Relaxed point defects in Rb2SnPtSe4 (I4/mcm)

Each is one defect in a periodic cell, named by the atoms that it adds and removes. Nearby atoms may have rearranged, and its site needn't be the most stable one. Unless it was free, the lattice is the bulk crystal's, which may come from another functional.

Se in place of one Rb atom (Pt8Rb15Se33Sn8, charge +3), relaxed in r2SCAN+rVV10:
64
Lattice="-8.0644 -8.0644 0 8.0644 -8.0644 0 0 0 14.2733" pbc="T T T"
Pt -0.013 -12.228 0.014
Pt -4.176 -8.059 0.016
Rb 0.006 -8.064 0.035
Pt 4.147 -8.075 0.015
Pt 0.011 -3.897 0.022
Rb -0.008 -0.008 0.014
Se 1.235 -10.917 1.735
Se -2.847 -9.298 1.736
Se 2.848 -6.826 1.734
Se -1.232 -5.214 1.736
Se -1.223 -13.488 1.753
Se 5.405 -9.297 1.75
Se -5.403 -6.82 1.752
Se 1.25 -2.666 1.763
Sn 0 -12.17 3.559
Rb 4.045 -12.074 3.56
Rb 0.013 -8.063 3.564
Sn 4.123 -8.051 3.564
Se -7.922 -8.035 3.569
Sn -4.079 -8.047 3.56
Sn 0.001 -3.964 3.572
Rb 4.032 -4.036 3.566
Se 1.245 -13.476 5.368
Se -1.235 -10.92 5.388
Se -5.422 -9.276 5.35
Se 2.851 -9.292 5.38
Se -2.844 -6.819 5.401
Se 5.394 -6.812 5.392
Se 1.237 -5.218 5.4
Se -1.23 -2.655 5.378
Pt 0.01 -12.241 7.106
Rb 4.031 -12.088 7.137
Pt -4.181 -8.063 7.101
Rb 0.01 -8.068 7.093
Rb 8.04 -8.059 7.118
Pt 4.143 -8.047 7.117
Rb 4.019 -4.025 7.14
Pt -0.014 -3.911 7.116
Se -1.167 -10.899 8.807
Se 2.823 -9.254 8.819
Se -2.834 -6.908 8.819
Se 1.169 -5.238 8.831
Se 1.299 -13.413 8.887
Se -5.357 -9.357 8.868
Se 5.328 -6.764 8.894
Se -1.298 -2.726 8.882
Sn 0.002 -12.167 10.698
Sn -4.122 -8.072 10.698
Rb -0.004 -8.06 10.702
Sn 4.092 -8.073 10.701
Rb 8.048 -8.066 10.702
Rb -4.029 -4.035 10.702
Sn 0.002 -3.951 10.707
Rb 4.024 -4.034 10.7
Se -1.302 -13.404 12.51
Se 5.33 -9.363 12.523
Se -5.354 -6.768 12.513
Se 1.298 -2.714 12.526
Se 1.172 -10.892 12.583
Se -2.84 -9.235 12.587
Se 2.816 -6.889 12.572
Se -1.168 -5.235 12.586
Rb 4.037 -12.086 14.262
Rb 4.036 -4.046 14.264

Se in place of one Rb atom (Pt8Rb15Se33Sn8, charge -1), relaxed in r2SCAN+rVV10:
64
Lattice="-8.0644 -8.0644 0 8.0644 -8.0644 0 0 0 14.2733" pbc="T T T"
Rb -4.028 -12.077 0.028
Pt -4.038 -8.056 0.007
Rb 0.055 -8.043 0.036
Pt 0.017 -4.09 0.078
Rb -8 -8.018 0.197
Se 5.421 -9.778 0.967
Se -1.265 -13.304 1.714
Se 1.277 -10.837 1.731
Se 3.039 -6.952 1.711
Se -2.756 -9.272 1.757
Se -5.288 -6.8 1.753
Se -1.239 -5.312 1.832
Se 1.277 -2.836 1.799
Se 6.352 -9.075 3.025
Rb 4.103 -11.947 3.526
Sn 0.025 -12.128 3.553
Rb -4.022 -12.023 3.587
Rb 0.093 -8.06 3.573
Sn -4.032 -8.005 3.578
Sn 4.241 -7.884 3.749
Sn 0.033 -4.039 3.666
Se 1.331 -13.273 5.396
Se -1.219 -10.81 5.365
Se -5.25 -9.261 5.404
Se 2.833 -9.214 5.399
Se -2.747 -6.745 5.388
Se 1.337 -5.338 5.457
Se 5.235 -6.497 5.593
Se -1.176 -2.926 5.602
Rb -0.031 -16.074 6.826
Rb 4.03 -12.054 7.146
Pt 0.037 -12.045 7.12
Pt -3.994 -8.003 7.136
Rb -0.015 -8.036 7.146
Rb -4.096 -11.941 7.207
Pt 4.011 -7.941 7.184
Pt 0.095 -4.165 7.26
Se 2.731 -9.293 8.847
Se 1.251 -13.348 8.859
Se -1.252 -10.819 8.87
Se -5.301 -9.238 8.851
Se -2.743 -6.762 8.906
Se 5.285 -6.698 8.922
Se -1.171 -2.843 8.936
Se 1.366 -5.379 9.041
Sn 3.939 -7.971 10.639
Rb -0.005 -0.009 10.648
Sn -0.003 -12.097 10.689
Rb 4.03 -12.085 10.671
Rb -4.023 -12.025 10.749
Sn -4.007 -8.062 10.695
Rb -0.021 -8.086 10.73
Sn 0.042 -4.085 10.795
Se 5.297 -9.313 12.287
Se -1.248 -13.349 12.527
Se 1.262 -10.822 12.502
Se -2.759 -9.306 12.547
Se -5.348 -6.888 12.499
Se 2.737 -6.745 12.521
Se -1.271 -5.325 12.589
Se 1.242 -2.78 12.62
Pt 4.126 -8.105 14.1
Rb -4.187 -4.293 14.165
Pt -0.004 -12.061 14.258

Se in place of one Rb atom (Pt8Rb15Se33Sn8, charge -3), relaxed in r2SCAN+rVV10:
64
Lattice="-8.0644 -8.0644 0 8.0644 -8.0644 0 0 0 14.2733" pbc="T T T"
Pt -0.088 -12.081 0.049
Pt 3.968 -8.026 0.01
Rb -0.161 -8.207 0.081
Rb 0.098 -15.967 0.27
Se -5.017 -6.459 1.33
Se -1.53 -13.24 1.639
Se 5.277 -9.232 1.735
Se -1.262 -5.301 1.725
Se 1.244 -2.825 1.712
Se -3.165 -9.252 1.795
Se 2.65 -6.852 1.758
Se 1.2 -11.129 1.92
Sn -4.799 -7.914 3.492
Se 0.594 -15.522 3.566
Sn 0.144 -12.857 3.635
Rb -4.025 -12.095 3.562
Rb 4.081 -12.045 3.562
Rb -0.289 -8.345 3.564
Sn 4.012 -8.037 3.576
Sn 0.019 -4.054 3.556
Se -3.074 -6.858 5.211
Se -1.196 -11.226 5.332
Se 2.758 -9.326 5.391
Se 5.243 -6.824 5.431
Se 1.207 -5.413 5.375
Se -1.169 -2.78 5.396
Se -5.182 -9.597 5.475
Se 1.607 -13.064 5.795
Rb -7.892 -7.955 6.864
Rb -0.136 -8.228 7.045
Pt -4.023 -8.155 7.071
Pt 3.993 -8.077 7.145
Pt 0.039 -4.088 7.122
Rb 4.092 -4.118 7.163
Rb -3.766 -3.963 7.197
Pt 0.071 -11.997 7.289
Se -2.728 -6.813 8.782
Se -5.271 -9.389 8.853
Se 2.748 -9.336 8.91
Se 5.312 -6.849 8.878
Se 1.269 -5.369 8.881
Se -1.113 -2.717 8.861
Se -1.345 -10.803 9.002
Se 1.332 -13.24 9.054
Sn -3.96 -8.098 10.594
Rb -0.007 -8.07 10.7
Rb -8.008 -8.007 10.703
Sn 4.003 -8.032 10.711
Sn 0.043 -4.05 10.694
Rb 4.007 -4.062 10.702
Rb -3.961 -3.964 10.7
Sn -0.024 -12.023 10.804
Se -5.181 -6.737 12.338
Se -2.74 -9.408 12.404
Se -1.314 -13.341 12.538
Se 5.34 -9.179 12.545
Se 2.688 -6.798 12.522
Se -1.263 -5.311 12.487
Se 1.223 -2.744 12.534
Se 1.262 -10.792 12.618
Pt -3.941 -7.991 14.109
Rb 4.106 -11.838 14.204
Rb 3.949 -3.973 14.237
Pt -0.006 -4.067 14.257

Se in place of one Rb atom (Pt8Rb15Se33Sn8, charge +2, atomic moments summing to 0.7 μB), relaxed in r2SCAN+rVV10:
64
Lattice="-8.0644 -8.0644 0 8.0644 -8.0644 0 0 0 14.2733" pbc="T T T"
Pt -0.019 -12.188 0.005
Rb 0.006 -8.064 0.023
Pt 4.111 -8.079 0.007
Pt -4.136 -8.048 0.01
Pt 0.014 -3.93 0.018
Rb -0.006 -0.006 0.076
Se -1.248 -13.441 1.739
Se 1.236 -10.9 1.731
Se -2.83 -9.297 1.734
Se 5.361 -9.313 1.741
Se -5.359 -6.8 1.744
Se 2.836 -6.823 1.735
Se -1.233 -5.23 1.737
Se 1.266 -2.707 1.759
Sn -0.001 -12.169 3.553
Rb 4.043 -12.076 3.561
Rb 0.014 -8.064 3.564
Sn 4.12 -8.05 3.565
Se -7.9 -8.048 3.58
Sn -4.073 -8.046 3.559
Sn 0.001 -3.971 3.574
Rb 4.034 -4.036 3.566
Se 1.262 -13.436 5.372
Se -1.232 -10.905 5.385
Se -5.38 -9.294 5.359
Se 2.837 -9.295 5.38
Se -2.832 -6.818 5.405
Se 5.349 -6.789 5.402
Se 1.237 -5.236 5.404
Se -1.249 -2.702 5.388
Pt 0.016 -12.208 7.109
Rb 4.032 -12.086 7.144
Pt -4.152 -8.065 7.11
Rb 0.01 -8.069 7.103
Rb 8.035 -8.059 7.062
Pt 4.107 -8.041 7.122
Rb 4.017 -4.025 7.145
Pt -0.016 -3.946 7.125
Se -1.19 -10.891 8.818
Se 2.812 -9.272 8.834
Se -2.824 -6.886 8.836
Se 1.293 -13.404 8.883
Se -5.356 -9.348 8.87
Se 5.32 -6.772 8.892
Se 1.192 -5.255 8.85
Se -1.289 -2.736 8.884
Sn 0.003 -12.154 10.696
Sn -4.112 -8.072 10.698
Rb -0.009 -8.066 10.699
Sn 4.079 -8.071 10.701
Rb 8.046 -8.065 10.703
Rb -4.029 -4.035 10.703
Sn 0.002 -3.969 10.708
Rb 4.027 -4.031 10.698
Se -1.294 -13.391 12.509
Se 5.325 -9.352 12.522
Se -5.348 -6.776 12.514
Se 1.288 -2.723 12.528
Se 1.195 -10.881 12.563
Se -2.831 -9.258 12.569
Se 2.801 -6.87 12.556
Se -1.188 -5.247 12.573
Rb 4.037 -12.085 14.255
Rb 4.035 -4.044 14.257

Se in place of one Rb atom (Pt8Rb15Se33Sn8, charge -2, atomic moments summing to 0.7 μB), relaxed in r2SCAN+rVV10:
64
Lattice="-8.0644 -8.0644 0 8.0644 -8.0644 0 0 0 14.2733" pbc="T T T"
Pt -0.062 -12.065 0.042
Rb -0.106 -8.159 0.042
Pt 3.964 -8.054 0.013
Rb -0.011 -16.029 0.324
Se -5.069 -6.65 1.344
Se -1.485 -13.215 1.665
Se -2.978 -9.298 1.734
Se 5.233 -9.304 1.74
Se -1.273 -5.314 1.724
Se 1.235 -2.813 1.729
Se 2.685 -6.836 1.76
Se 1.227 -11.001 1.863
Sn -4.478 -7.966 3.499
Se 0.927 -15.158 3.606
Sn 0.086 -12.546 3.615
Rb -0.177 -8.239 3.563
Sn 4.015 -8.059 3.577
Sn 0.001 -4.06 3.555
Rb -4.046 -4.049 3.558
Rb 4.034 -4.035 3.561
Se -2.942 -6.833 5.267
Se -1.242 -11.058 5.391
Se -5.167 -9.539 5.435
Se 2.751 -9.34 5.393
Se 5.25 -6.833 5.419
Se 1.226 -5.386 5.373
Se -1.237 -2.832 5.389
Se 1.443 -13.107 5.781
Rb -7.968 -8.069 6.831
Rb -0.098 -8.173 7.081
Pt -4.012 -8.129 7.074
Pt 3.993 -8.085 7.143
Pt 0.011 -4.101 7.118
Rb 4.07 -4.118 7.157
Rb -3.864 -3.98 7.195
Pt -0.014 -12.015 7.306
Se -5.294 -9.377 8.817
Se -2.743 -6.798 8.797
Se 2.743 -9.34 8.899
Se 5.305 -6.859 8.875
Se 1.261 -5.353 8.881
Se -1.165 -2.753 8.852
Se 1.257 -13.287 9.044
Se -1.356 -10.78 9.032
Sn -3.976 -8.119 10.58
Rb 0.003 -8.056 10.699
Sn 4.002 -8.052 10.711
Rb -8.046 -8.047 10.702
Rb 3.99 -4.076 10.7
Rb -4.001 -4.005 10.701
Sn 0.021 -4.049 10.696
Sn -0.041 -12.036 10.814
Se -2.709 -9.424 12.36
Se -5.219 -6.815 12.351
Se 2.707 -6.805 12.526
Se -1.27 -5.31 12.5
Se 1.207 -2.747 12.539
Se -1.305 -13.354 12.569
Se 1.278 -10.802 12.599
Se 5.305 -9.235 12.551
Pt -3.934 -8.074 14.089
Rb 4.076 -11.945 14.211
Rb 3.941 -3.982 14.238
Pt -0.018 -4.059 14.264

Se in place of one Pt atom (Pt7Rb16Se33Sn8, charge -2), relaxed in r2SCAN+rVV10:
64
Lattice="-8.0644 -8.0644 0 8.0644 -8.0644 0 0 0 14.2733" pbc="T T T"
Rb 3.685 -11.964 0.036
Rb 0.11 -8.393 0.039
Se -2.773 -9.298 1.745
Se 5.338 -9.293 1.723
Se -5.28 -6.79 1.735
Se 2.792 -6.751 1.713
Se -1.255 -5.263 1.727
Se 1.283 -2.734 1.692
Se -1.209 -13.292 2.046
Se 1.75 -10.325 2.337
Sn 3.893 -8.189 3.53
Sn 0.029 -3.976 3.527
Rb -0.016 -16.067 3.562
Rb -4.002 -12.102 3.562
Sn 0.206 -11.866 3.559
Sn -4.035 -8.048 3.569
Rb -0.053 -7.902 3.63
Rb -3.903 -4.073 3.628
Se 5.209 -6.865 5.327
Se 1.295 -13.298 5.395
Se -1.245 -10.768 5.376
Se -5.299 -9.311 5.384
Se -2.787 -6.791 5.417
Se 1.256 -5.235 5.394
Se -1.238 -2.736 5.377
Se 2.741 -9.331 5.468
Rb -0.057 -16.054 7.084
Pt -0.021 -12.073 7.113
Pt -4.046 -8.054 7.129
Pt 4.008 -8.07 7.137
Rb 4.068 -4.075 7.087
Pt -0.023 -4.009 7.13
Rb 3.971 -12.041 7.166
Rb 0.029 -8.104 7.168
Se 1.21 -13.384 8.842
Se -1.339 -10.848 8.837
Se -5.304 -9.315 8.844
Se 5.275 -6.795 8.804
Se -2.791 -6.799 8.876
Se 1.198 -5.286 8.877
Se -1.299 -2.783 8.869
Se 2.797 -9.272 8.953
Rb 3.867 -3.982 10.63
Rb 0.035 -0.118 10.625
Sn -0.246 -12.296 10.652
Rb 3.972 -12.088 10.698
Sn -4.046 -8.07 10.693
Rb -0.017 -8.08 10.703
Sn 4.128 -7.955 10.731
Sn -0.062 -4.042 10.729
Se -1.758 -13.822 11.914
Se 1.171 -10.893 12.218
Se 5.266 -9.364 12.543
Se -2.793 -9.323 12.524
Se -5.302 -6.813 12.517
Se 2.718 -6.822 12.543
Se 1.233 -2.765 12.53
Se -1.3 -5.297 12.566
Rb -0.126 -15.759 14.218
Rb -3.678 -12.207 14.225
Se 0.025 -12.052 14.223
Pt -4.035 -8.054 14.267
Pt 4.03 -8.057 14.268
Pt -0.01 -4.014 14.266

Se in place of one Sn atom (Pt8Rb16Se33Sn7, charge +1, atomic moments summing to 0.7 μB), loosely relaxed in r2SCAN+rVV10:
64
Lattice="-8.0644 -8.0644 0 8.0644 -8.0644 0 0 0 14.2733" pbc="T T T"
Rb 4.033 -12.088 0.009
Pt 4.012 -8.043 0.013
Pt -0.023 -4.012 0
Se -1.443 -13.337 1.64
Se -2.803 -9.286 1.715
Se -5.326 -6.762 1.744
Se 2.753 -6.799 1.748
Se -1.269 -5.277 1.74
Se 1.229 -2.75 1.744
Se 1.028 -11.035 1.849
Se 5.26 -9.307 1.755
Se 0.05 -12.441 3.543
Sn -4.041 -8.028 3.548
Rb -4.05 -12.057 3.553
Rb 4.06 -12.058 3.584
Rb -0.008 -8.068 3.565
Sn 4.029 -8.032 3.588
Sn 0.001 -4.033 3.566
Rb -0.006 -0.015 3.572
Se -0.979 -11.109 5.249
Se -5.261 -9.315 5.38
Se 2.79 -9.297 5.415
Se -2.755 -6.805 5.388
Se 5.312 -6.775 5.399
Se 1.268 -5.282 5.391
Se -1.23 -2.757 5.391
Se 1.492 -13.418 5.519
Pt 0.156 -12.191 7.126
Pt -4.021 -8.044 7.123
Rb 0.036 -8.014 7.14
Pt 4.06 -8.037 7.146
Pt 0.02 -4.02 7.134
Rb 4.028 -4.033 7.125
Rb 0.009 -0.015 7.149
Rb -3.908 -3.962 7.18
Se -1.182 -10.878 8.781
Se 1.347 -13.375 8.947
Se -5.279 -9.302 8.859
Se 2.794 -9.289 8.877
Se -2.765 -6.792 8.872
Se 5.309 -6.779 8.894
Se 1.271 -5.278 8.881
Se -1.221 -2.753 8.874
Sn 0.005 -12.1 10.694
Rb 4.063 -12.051 10.726
Rb -4.055 -12.049 10.68
Rb -0.009 -8.059 10.699
Sn -4.051 -8.025 10.695
Sn 4.036 -8.032 10.714
Sn 0.003 -4.029 10.704
Rb -0.008 -0.018 10.707
Se -1.334 -13.344 12.472
Se -2.809 -9.276 12.536
Se -5.322 -6.767 12.512
Se 2.758 -6.79 12.535
Se -1.27 -5.272 12.526
Se 1.221 -2.745 12.534
Se 1.197 -10.85 12.587
Se 5.272 -9.299 12.551
Rb 3.906 -3.959 14.229
Pt -0.121 -12.139 14.265
Rb 8.044 -8.059 14.265
Pt -4.074 -8.02 14.263
Rb -0.042 -8.003 14.261

Rb in place of one Se atom (Pt8Rb17Se31Sn8, charge +1), relaxed in r2SCAN+rVV10:
64
Lattice="-8.0644 -8.0644 0 8.0644 -8.0644 0 0 0 14.2733" pbc="T T T"
Pt -4.021 -8.055 0.012
Rb 4 -4.02 0.006
Rb 0.011 -0.034 0.005
Pt -0.312 -12.415 0.259
Rb 2.017 -10.059 1.582
Se 2.732 -6.816 1.748
Se 1.299 -2.734 1.714
Se 5.271 -9.359 1.755
Se -2.739 -9.291 1.764
Se -5.263 -6.773 1.753
Se -1.196 -5.219 1.751
Se -1.67 -13.769 1.871
Sn -0.113 -12.223 3.147
Rb -4.06 -12.043 3.596
Rb -8.014 -8.095 3.597
Sn -4.02 -8.046 3.597
Sn 4.139 -7.948 3.594
Sn 0.071 -3.96 3.578
Rb -0.075 -7.909 3.674
Rb -3.893 -4.109 3.677
Se 1.211 -13.288 5.203
Se -1.184 -10.884 5.185
Se 2.811 -9.275 5.327
Se -5.279 -9.31 5.406
Se -2.774 -6.8 5.449
Se 1.291 -5.254 5.403
Se -1.229 -2.739 5.394
Se 5.341 -6.754 5.453
Pt 0.017 -12.076 7.016
Rb 0.059 -16.059 7.129
Rb 3.979 -12.081 7.14
Rb -3.962 -12.036 7.127
Rb 0.01 -8.113 7.137
Pt 4.051 -8.043 7.128
Pt 0.02 -4.005 7.124
Pt -4.033 -8.063 7.163
Se -1.206 -10.854 8.844
Se -1.257 -2.746 8.846
Se 1.234 -13.295 8.854
Se -5.293 -9.326 8.89
Se 2.783 -9.309 8.858
Se -2.775 -6.806 8.904
Se 5.299 -6.799 8.876
Se 1.279 -5.28 8.854
Sn 0.051 -3.97 10.645
Rb -4.034 -12.092 10.688
Rb 3.984 -12.074 10.691
Rb -8.06 -8.06 10.689
Sn -4.035 -8.075 10.713
Rb 0.02 -8.107 10.689
Sn 4.04 -8.061 10.689
Sn -0.055 -12.14 10.771
Se -2.786 -9.332 12.548
Se 5.266 -9.329 12.542
Se -5.296 -6.823 12.539
Se 2.764 -6.829 12.531
Se -1.206 -5.226 12.462
Se 1.291 -2.739 12.507
Se -1.374 -13.466 12.553
Se 1.037 -11.058 12.925
Rb -0.189 -7.841 14.182
Rb -3.825 -4.217 14.185
Pt 0.039 -3.987 14.244
Pt 4.041 -8.049 14.27

Rb in place of one Se atom (Pt8Rb17Se31Sn8, charge -1), loosely relaxed in r2SCAN+rVV10:
64
Lattice="-8.0644 -8.0644 0 8.0644 -8.0644 0 0 0 14.2733" pbc="T T T"
Rb -0.091 -15.913 0.005
Rb -3.818 -12.188 0.007
Pt -4.028 -8.057 0.004
Pt -0.154 -12.245 0.186
Rb 1.985 -10.093 1.229
Se 5.285 -9.35 1.748
Se -5.259 -6.763 1.746
Se 2.741 -6.805 1.74
Se 1.283 -2.75 1.666
Se -2.738 -9.288 1.754
Se -1.231 -5.256 1.773
Se -1.255 -13.358 2.031
Rb 0.058 -16.055 3.583
Rb -3.955 -12.038 3.58
Sn 0.265 -11.86 3.56
Sn -3.981 -8.006 3.588
Sn 4.092 -7.996 3.577
Sn 0.071 -3.964 3.55
Rb -0.057 -8.045 3.703
Rb -4.011 -4.085 3.703
Se 2.789 -9.302 5.331
Se -5.242 -9.271 5.393
Se -2.723 -6.753 5.436
Se 5.345 -6.749 5.351
Se 1.284 -5.268 5.373
Se -1.238 -2.747 5.364
Se 1.215 -13.411 5.496
Se -1.297 -10.89 5.473
Rb -4.017 -12.052 7.12
Rb -8.028 -8.056 7.124
Pt -3.989 -8.018 7.149
Pt 4.083 -8.011 7.075
Pt -0.001 -4.03 7.102
Pt -0.031 -12.13 7.224
Rb 3.885 -12.07 7.197
Rb 0.024 -8.209 7.195
Se 5.35 -6.744 8.713
Se 1.233 -5.315 8.838
Se -1.291 -2.796 8.83
Se -5.262 -9.289 8.852
Se 2.921 -9.172 8.921
Se -2.739 -6.768 8.911
Se 1.208 -13.404 8.976
Se -1.313 -10.882 8.961
Sn 0.002 -4.021 10.645
Rb 3.897 -3.972 10.648
Rb 0.054 -0.129 10.649
Rb 3.851 -11.986 10.708
Rb 0.1 -8.239 10.704
Sn -4.013 -8.047 10.698
Sn 4.277 -7.819 10.744
Sn -0.256 -12.339 10.791
Se -1.79 -13.878 12.08
Se -2.805 -9.345 12.534
Se -5.311 -6.833 12.525
Se 2.721 -6.835 12.549
Se -1.257 -5.277 12.451
Se 1.242 -2.785 12.521
Se 0.976 -11.102 12.646
Se 5.263 -9.367 12.558
Rb -0.236 -7.868 14.178
Rb -3.85 -4.255 14.181
Pt -0.007 -4.036 14.242
Pt 4.066 -8.025 14.265

Rb in place of one Se atom (Pt8Rb17Se31Sn8, charge -3), relaxed in r2SCAN+rVV10:
64
Lattice="-8.0644 -8.0644 0 8.0644 -8.0644 0 0 0 14.2733" pbc="T T T"
Pt 0.075 -3.954 0.006
Pt -0.112 -12.208 0.206
Rb 1.99 -10.089 1.235
Se 1.519 -2.524 1.4
Se -2.737 -9.284 1.735
Se 5.281 -9.33 1.733
Se 2.746 -6.785 1.731
Se -5.278 -6.75 1.73
Se -1.122 -5.155 1.877
Se -1.223 -13.337 2.043
Rb -3.998 -12.074 3.571
Sn 0.286 -11.868 3.613
Rb -8.05 -8.059 3.571
Sn -4.054 -8.063 3.559
Sn 4.064 -8.01 3.578
Sn 0.314 -3.767 3.601
Rb -0.109 -7.963 3.674
Rb -3.917 -4.134 3.666
Se 2.741 -9.358 5.285
Se -5.323 -9.357 5.36
Se -2.81 -6.839 5.425
Se 5.304 -6.797 5.386
Se 1.242 -5.416 5.431
Se -1.349 -2.829 5.402
Se 1.163 -13.49 5.519
Se -1.347 -10.951 5.49
Pt -4.078 -8.105 7.128
Pt 4.006 -8.081 7.072
Pt -0.074 -4.126 7.111
Rb 3.909 -4.104 7.144
Rb -0.079 -0.143 7.143
Pt -0.079 -12.192 7.242
Rb 3.853 -12.13 7.159
Rb -0.037 -8.24 7.163
Se -5.342 -9.364 8.849
Se 5.264 -6.832 8.758
Se 1.149 -5.473 8.818
Se -1.445 -2.885 8.782
Se 2.801 -9.285 8.88
Se -2.82 -6.844 8.868
Se 1.183 -13.445 8.993
Se -1.343 -10.912 8.971
Sn 0.262 -3.749 10.604
Rb 3.967 -12.068 10.698
Sn -4.08 -8.095 10.681
Rb 0.005 -8.13 10.699
Sn 4.115 -7.965 10.697
Rb 3.823 -4.01 10.678
Rb 0 -0.204 10.678
Sn -0.247 -12.332 10.812
Se -1.795 -13.877 12.023
Se -1.111 -5.124 12.38
Se 5.228 -9.37 12.546
Se -2.789 -9.315 12.515
Se -5.304 -6.797 12.506
Se 2.703 -6.846 12.532
Se 1.001 -11.074 12.642
Se 1.532 -2.491 12.964
Rb -0.287 -7.688 14.192
Rb -3.675 -4.294 14.206
Rb -0.103 -15.836 14.263
Rb -3.729 -12.187 14.269
Pt -4.023 -8.032 14.259
Pt 4.058 -8.011 14.251

Rb in place of one Pt atom (Pt7Rb17Se32Sn8, charge -1), loosely relaxed in r2SCAN+rVV10:
64
Lattice="-8.0644 -8.0644 0 8.0644 -8.0644 0 0 0 14.2733" pbc="T T T"
Se -2.788 -9.308 1.745
Se 5.309 -9.341 1.734
Se -5.281 -6.818 1.733
Se -1.276 -5.285 1.728
Se 1.234 -2.761 1.735
Se 2.788 -6.824 1.752
Se 1.492 -10.652 2.148
Se -1.453 -13.605 2.159
Sn 0.044 -12.146 3.561
Sn -4.033 -8.051 3.59
Rb 0.007 -8.059 3.622
Sn 4.058 -8.088 3.576
Rb -3.984 -4.051 3.617
Sn 0.004 -4.05 3.561
Rb 4.019 -4.035 3.623
Rb 0.025 -0.058 3.622
Se 1.311 -13.402 5.401
Se -1.223 -10.871 5.398
Se -5.267 -9.337 5.403
Se 2.801 -9.331 5.402
Se -2.748 -6.817 5.407
Se 5.294 -6.837 5.411
Se 1.268 -5.299 5.396
Se -1.242 -2.793 5.395
Rb -0.009 -16.09 7.131
Rb -3.945 -12.14 7.132
Pt 0.044 -12.135 7.131
Rb 4.002 -12.081 7.132
Pt -4.006 -8.078 7.133
Rb 0.05 -8.142 7.133
Pt 4.046 -8.084 7.132
Pt 0.015 -4.047 7.131
Se 1.309 -13.404 8.868
Se -1.223 -10.871 8.859
Se -5.266 -9.342 8.854
Se 2.804 -9.331 8.861
Se -2.745 -6.824 8.867
Se 5.295 -6.842 8.86
Se 1.268 -5.296 8.876
Se -1.241 -2.789 8.86
Rb 0.01 -8.064 10.646
Rb -3.979 -4.051 10.644
Rb 4.019 -4.035 10.641
Rb 0.023 -0.06 10.644
Sn 0.04 -12.145 10.702
Sn -4.033 -8.063 10.675
Sn 4.063 -8.097 10.693
Sn 0.004 -4.04 10.701
Se -1.461 -13.602 12.102
Se 1.497 -10.661 12.118
Se -2.789 -9.313 12.529
Se 5.31 -9.344 12.544
Se -5.281 -6.821 12.523
Se 2.79 -6.827 12.507
Se -1.275 -5.283 12.526
Se 1.232 -2.757 12.537
Rb -0.105 -15.985 14.268
Rb 3.895 -11.999 14.268
Rb -0.734 -11.39 14.271
Pt -4.036 -8.067 14.269
Pt 4.042 -8.079 14.271
Rb 0.125 -7.952 14.269
Rb 3.889 -4.151 14.268
Pt -0.02 -4.024 14.268

Pt in place of one Se atom (Pt9Rb16Se31Sn8, charge -2), loosely relaxed in r2SCAN+rVV10:
64
Lattice="-8.0644 -8.0644 0 8.0644 -8.0644 0 0 0 14.2733" pbc="T T T"
Pt 3.925 -8.177 0.045
Pt -4.065 -8.09 0.014
Rb -0.187 -7.927 0.037
Rb -3.905 -4.203 0.036
Pt 1.583 -10.501 1.447
Se 1.326 -2.711 1.73
Se -1.114 -13.21 1.804
Se 5.212 -9.398 1.786
Se -2.818 -9.347 1.761
Se 2.689 -6.899 1.775
Se -5.324 -6.839 1.752
Se -1.181 -5.208 1.76
Sn 0.376 -11.721 3.356
Rb -0.102 -15.992 3.544
Rb -3.903 -12.201 3.542
Sn 3.897 -8.196 3.616
Sn -4.094 -8.113 3.59
Rb -0.073 -8.037 3.595
Rb -4.008 -4.1 3.592
Sn 0.08 -3.954 3.579
Se 1.264 -13.332 5.249
Se -1.242 -10.835 5.241
Se -5.361 -9.385 5.389
Se -2.841 -6.866 5.429
Se 5.167 -6.924 5.421
Se 1.25 -5.3 5.401
Se -1.267 -2.778 5.392
Se 2.663 -9.43 5.457
Pt -0.029 -12.123 6.988
Rb -0.032 -16.087 7.08
Rb -3.998 -12.125 7.078
Pt -0.015 -4.043 7.136
Rb 3.926 -12.197 7.156
Rb -0.106 -8.171 7.156
Pt 3.922 -8.17 7.181
Pt -4.108 -8.135 7.153
Se 1.178 -13.467 8.729
Se -1.38 -10.923 8.72
Se -5.365 -9.397 8.892
Se 2.681 -9.413 8.933
Se -2.842 -6.875 8.9
Se 5.187 -6.907 8.896
Se 1.243 -5.309 8.875
Se -1.283 -2.782 8.865
Sn 0.349 -11.736 10.562
Rb -0.071 -15.984 10.681
Rb -3.894 -12.165 10.686
Sn -4.103 -8.139 10.714
Sn 0.059 -3.962 10.683
Rb 3.954 -12.137 10.754
Rb -0.044 -8.142 10.756
Sn 3.958 -8.144 10.754
Se -1.054 -13.144 12.369
Se -5.326 -6.845 12.538
Se -1.195 -5.219 12.506
Se 1.314 -2.714 12.525
Se -2.818 -9.358 12.552
Se 5.277 -9.355 12.572
Se 2.743 -6.826 12.566
Se 1.615 -10.468 13.225
Pt 0.075 -12.018 14.244
Rb -0.144 -15.934 14.251
Rb -3.842 -12.244 14.256
Pt 0.059 -3.966 14.265
